Relaxed structures: I4/mcm SrS2(001) on R-3m BaNiF6(11-20)

3 cells of SrS2(001) on 4 of BaNiF6(11-20), with [1-10] along [2-201]; the film is strained by +4.7% and −1.1% in the plane and −0.8% along its normal. The learned potential PET-MAD placed the film on the substrate, for up to three pairs of terminations. DFT then relaxed up to 6 Å on each side of the interface, with the rest of the substrate held and the rest of the film rigid, and the same atoms of each slab alone.

The interface (20 Ba, 120 F, 20 Ni, 60 S and 30 Sr atoms), relaxed in r2SCAN+rVV10:
250
Lattice="-6.2192 6.0555 0 -6.6694 -12.111 0 0 0 50.4" pbc="T T F"
F -6.132 -9.698 6.727
F -8.686 -8.44 6.702
F -7.574 -3.642 6.727
F -2.797 -3.642 6.727
F -10.128 -2.385 6.702
F -5.351 -2.385 6.702
F -4.24 2.413 6.727
F -6.794 3.671 6.702
Ni -9.78 -9.077 7.927
Ni -5.003 -9.076 7.927
F -10.556 -7.467 7.928
F -5.779 -7.467 7.928
F -10.444 -4.63 7.892
F -5.667 -4.63 7.892
Ni -6.445 -3.021 7.927
Ni -1.668 -3.021 7.927
F -7.221 -1.412 7.928
F -2.444 -1.412 7.928
F -7.109 1.426 7.892
F -2.332 1.426 7.892
Ba -6.67 -12.103 8.073
Ba -8.112 -6.047 8.073
Ba -3.335 -6.047 8.073
Ba -4.777 0.008 8.073
F -6.106 -9.684 9.214
F -8.641 -8.484 9.191
F -7.548 -3.629 9.214
F -2.771 -3.629 9.214
F -10.083 -2.429 9.191
F -5.306 -2.429 9.191
F -4.214 2.427 9.214
F -6.748 3.627 9.191
F -11.635 -6.63 10.424
F -6.858 -6.63 10.424
F -9.38 -5.462 10.416
F -4.604 -5.462 10.416
F -8.301 -0.574 10.424
F -3.524 -0.574 10.424
F -6.046 0.594 10.416
F -1.269 0.594 10.416
Ba -7.392 -9.08 11.624
F -9.757 -7.664 11.644
F -4.98 -7.664 11.644
Ba -8.835 -3.025 11.624
Ba -4.058 -3.025 11.624
F -6.422 -1.608 11.644
F -1.645 -1.608 11.644
Ba -5.5 3.031 11.624
Ni -10.502 -6.051 11.665
Ni -5.725 -6.051 11.665
F -11.246 -4.439 11.662
F -6.469 -4.439 11.662
Ni -7.167 0.004 11.665
Ni -2.39 0.004 11.665
F -7.911 1.617 11.662
F -3.134 1.617 11.662
F -11.637 -6.639 12.9
F -6.86 -6.639 12.9
F -9.363 -5.472 12.9
F -4.586 -5.472 12.9
F -8.303 -0.583 12.9
F -3.526 -0.583 12.9
F -6.028 0.583 12.9
F -1.251 0.583 12.9
F -6.139 -9.666 14.047
F -8.642 -8.5 14.047
F -7.582 -3.611 14.047
F -2.805 -3.611 14.047
F -10.084 -2.445 14.047
F -5.307 -2.445 14.047
F -4.247 2.445 14.047
F -6.749 3.611 14.047
Ni -5.002 -9.083 15.286
F -10.52 -7.466 15.286
F -5.743 -7.466 15.286
Ba -8.112 -6.056 15.286
Ba -3.335 -6.056 15.286
F -10.48 -4.645 15.286
F -5.703 -4.645 15.286
Ni -6.444 -3.028 15.286
Ni -1.667 -3.028 15.286
F -7.186 -1.41 15.286
F -2.409 -1.41 15.286
Ba -4.777 0 15.286
Ba 0 0 15.286
F -7.145 1.41 15.286
F -2.368 1.41 15.286
Ni -3.11 3.028 15.286
F -6.139 -9.666 16.524
F -8.642 -8.5 16.524
F -7.582 -3.611 16.524
F -2.805 -3.611 16.524
F -10.084 -2.445 16.524
F -5.307 -2.445 16.524
F -4.247 2.445 16.524
F -6.749 3.611 16.524
F -11.637 -6.639 17.671
F -6.86 -6.639 17.671
F -9.363 -5.472 17.671
F -4.586 -5.472 17.671
F -8.303 -0.583 17.671
F -3.526 -0.583 17.671
F -6.028 0.583 17.671
F -1.251 0.583 17.671
Ba -4.012 -3.051 18.804
Ba -7.401 -9.098 18.925
Ni -10.511 -6.037 18.909
Ni -5.778 -6 18.905
F -11.287 -4.437 18.889
F -6.53 -4.378 18.887
Ba -8.921 -2.961 18.883
F -1.615 -1.64 18.908
Ni -7.164 0.003 18.924
Ni -2.382 -0.03 18.908
F -7.907 1.618 18.901
Ba -5.476 3.012 18.892
F -9.731 -7.636 18.96
F -5.021 -7.615 19.016
F -6.402 -1.621 19.015
F -3.144 1.582 18.964
F -6.98 -6.562 20.107
F -11.626 -6.67 20.178
F -9.427 -5.359 20.194
F -4.704 -5.332 20.185
F -3.522 -0.695 20.153
F -8.291 -0.584 20.2
F -1.247 0.55 20.153
F -6.032 0.616 20.171
F -2.771 -3.704 21.321
F -6.138 -9.822 21.427
F -8.681 -8.628 21.381
F -9.778 -2.397 21.435
F -4.307 2.389 21.476
F -6.662 3.401 21.516
Ba -8.259 -6.205 22.314
Ba -4.751 -0.14 22.328
F -5.949 -7.417 22.357
Ba -3.575 -6.008 22.365
Ba -6.241 5.905 22.367
F -5.249 -3.214 22.524
Ni -5.129 -8.988 22.631
F -2.419 1.13 22.614
F -2.359 -1.549 22.675
Ni -7.884 2.826 22.68
Ni -3.113 2.851 22.688
F -7.207 1.1 22.78
F -10.509 -7.519 22.925
F -10.655 -4.545 23.148
F -7.958 -3.934 23.425
F -8.542 -8.855 23.934
F -2.909 -3.773 23.893
F -10.525 -2.06 24.036
Ni -6.003 -3.33 24.107
F -4.237 2.21 24.062
F -6.83 3.336 24.14
F -5.732 -5.162 24.254
F -5.944 -1.507 24.308
Sr -9.357 -3.679 25.231
S -3.143 -0.569 25.374
S -1.201 0.041 25.504
F -11.243 -4.84 25.821
F -6.916 -3.354 25.798
S -8.28 -0.235 25.922
Sr -2.862 2.297 25.99
S -8.71 -6.787 26.084
Sr -2.003 -3.193 26.066
F -4.3 -3.53 26.339
S -7.226 -8.002 26.716
Sr -5.862 -5.295 26.695
Sr -5.547 -1.479 26.756
S -9.764 -1.121 26.919
Sr -11.728 -6.624 27.041
S -5.157 2.743 28.661
S -5.501 -9.489 28.927
S -2.203 1.103 28.887
S -8.406 1.218 28.913
S -6.812 4.058 28.872
S -6.989 -8.091 28.95
S -3.625 -6.256 29.004
S -8.514 -4.868 29.011
S -3.656 -0.373 29.02
S -5.46 -3.37 29.171
S -6.985 -1.944 29.218
S -10.002 -6.304 29.294
Sr -9.52 -8.718 30.782
Sr -12.63 -5.687 30.772
Sr -6.261 -5.687 30.772
Sr -9.37 -2.662 30.782
Sr -3.001 -2.662 30.782
Sr -6.11 0.368 30.772
S -7.115 -9.438 32.671
S -5.558 -8 32.67
S -8.677 -6.413 32.67
S -10.214 -4.96 32.671
S -3.845 -4.96 32.671
S -6.965 -3.383 32.671
S -5.408 -1.944 32.67
S -8.526 -0.357 32.67
S -2.157 -0.357 32.67
S -3.695 1.095 32.671
S -6.815 2.673 32.671
S -5.258 4.111 32.67
Sr -9.52 -8.715 34.558
Sr -12.629 -5.69 34.568
Sr -6.26 -5.69 34.568
Sr -9.37 -2.66 34.558
Sr -3.001 -2.66 34.558
Sr -6.11 0.365 34.568
S -5.567 -9.44 36.456
S -7.105 -7.988 36.457
S -10.224 -6.41 36.457
S -3.855 -6.41 36.457
S -8.668 -4.972 36.456
S -5.417 -3.385 36.456
S -6.955 -1.933 36.457
S -3.705 -0.355 36.457
S -8.518 1.083 36.456
S -2.149 1.083 36.456
S -5.267 2.671 36.456
S -6.805 4.123 36.457
Sr -12.63 -5.687 38.344
Sr -6.261 -5.687 38.344
Sr -6.11 0.368 38.344
Sr -9.52 -8.718 38.354
Sr -9.37 -2.662 38.354
Sr -3.001 -2.662 38.354
S -8.697 -6.432 40.195
S -10.194 -4.943 40.196
S -3.825 -4.943 40.196
S -8.547 -0.376 40.195
S -2.178 -0.376 40.195
S -3.675 1.113 40.196
S -7.114 -9.436 40.312
S -5.563 -8 40.312
S -6.964 -3.381 40.312
S -5.412 -1.944 40.312
S -6.814 2.675 40.312
S -5.262 4.112 40.312
Sr -12.636 -5.691 42.133
Sr -6.267 -5.691 42.133
Sr -6.116 0.365 42.133
Sr -9.525 -8.713 42.155
Sr -9.375 -2.658 42.155
Sr -3.006 -2.658 42.155
S -10.263 -6.338 43.722
S -3.894 -6.338 43.722
S -8.63 -5.034 43.721
S -3.744 -0.282 43.722
S -8.48 1.022 43.721
S -2.11 1.022 43.721

The strained slab of I4/mcm SrS2(001) alone (60 S and 30 Sr atoms), relaxed in r2SCAN+rVV10:
90
Lattice="-6.2192 6.0555 0 -6.6694 -12.111 0 0 0 32" pbc="T T F"
S -8.479 -6.514 6.854
S -10.136 -5.206 6.861
S -3.766 -5.205 6.86
S -8.329 -0.46 6.855
S -1.962 -0.461 6.854
S -3.615 0.852 6.86
Sr -9.382 -8.884 8.367
Sr -12.494 -5.862 8.447
Sr -6.123 -5.862 8.448
Sr -9.232 -2.831 8.366
Sr -2.862 -2.832 8.367
Sr -5.972 0.193 8.447
S -5.428 -9.617 10.246
S -5.277 -3.561 10.247
S -5.127 2.495 10.247
S -6.971 -8.159 10.252
S -6.82 -2.103 10.251
S -6.67 3.952 10.252
S -10.068 -6.6 10.376
S -3.698 -6.6 10.375
S -8.549 -5.122 10.374
S -3.548 -0.545 10.375
S -8.398 0.933 10.374
S -2.029 0.934 10.374
Sr -9.383 -8.89 12.215
Sr -12.493 -5.859 12.205
Sr -6.124 -5.859 12.205
Sr -9.233 -2.834 12.215
Sr -2.864 -2.834 12.215
Sr -5.974 0.196 12.205
S -6.978 -9.61 14.104
S -5.421 -8.172 14.102
S -8.54 -6.585 14.102
S -10.078 -5.132 14.104
S -3.708 -5.132 14.104
S -6.828 -3.555 14.104
S -5.271 -2.116 14.102
S -8.389 -0.529 14.102
S -2.02 -0.529 14.102
S -3.558 0.923 14.104
S -6.678 2.501 14.104
S -5.121 3.939 14.102
Sr -9.383 -8.887 15.991
Sr -12.492 -5.862 16.001
Sr -6.123 -5.862 16.001
Sr -9.233 -2.832 15.991
Sr -2.864 -2.832 15.991
Sr -5.973 0.193 16.001
S -5.43 -9.612 17.888
S -6.968 -8.16 17.89
S -10.088 -6.582 17.89
S -3.718 -6.582 17.89
S -8.531 -5.144 17.888
S -5.28 -3.557 17.888
S -6.818 -2.105 17.89
S -3.568 -0.527 17.89
S -8.381 0.911 17.888
S -2.012 0.911 17.888
S -5.13 2.499 17.888
S -6.668 3.951 17.89
Sr -9.383 -8.89 19.787
Sr -12.493 -5.859 19.777
Sr -6.124 -5.859 19.777
Sr -9.233 -2.834 19.787
Sr -2.864 -2.834 19.787
Sr -5.974 0.196 19.777
S -8.56 -6.604 21.628
S -10.057 -5.115 21.629
S -3.688 -5.115 21.629
S -8.41 -0.548 21.628
S -2.041 -0.548 21.628
S -3.538 0.941 21.629
S -6.977 -9.608 21.745
S -5.426 -8.171 21.745
S -6.827 -3.553 21.745
S -5.276 -2.116 21.745
S -6.677 2.503 21.745
S -5.125 3.939 21.745
Sr -9.388 -8.885 23.588
Sr -12.499 -5.863 23.566
Sr -6.13 -5.863 23.566
Sr -9.238 -2.83 23.588
Sr -2.869 -2.83 23.588
Sr -5.98 0.193 23.566
S -10.126 -6.51 25.155
S -3.757 -6.509 25.155
S -8.493 -5.206 25.154
S -3.607 -0.454 25.155
S -8.343 0.85 25.154
S -1.973 0.85 25.154
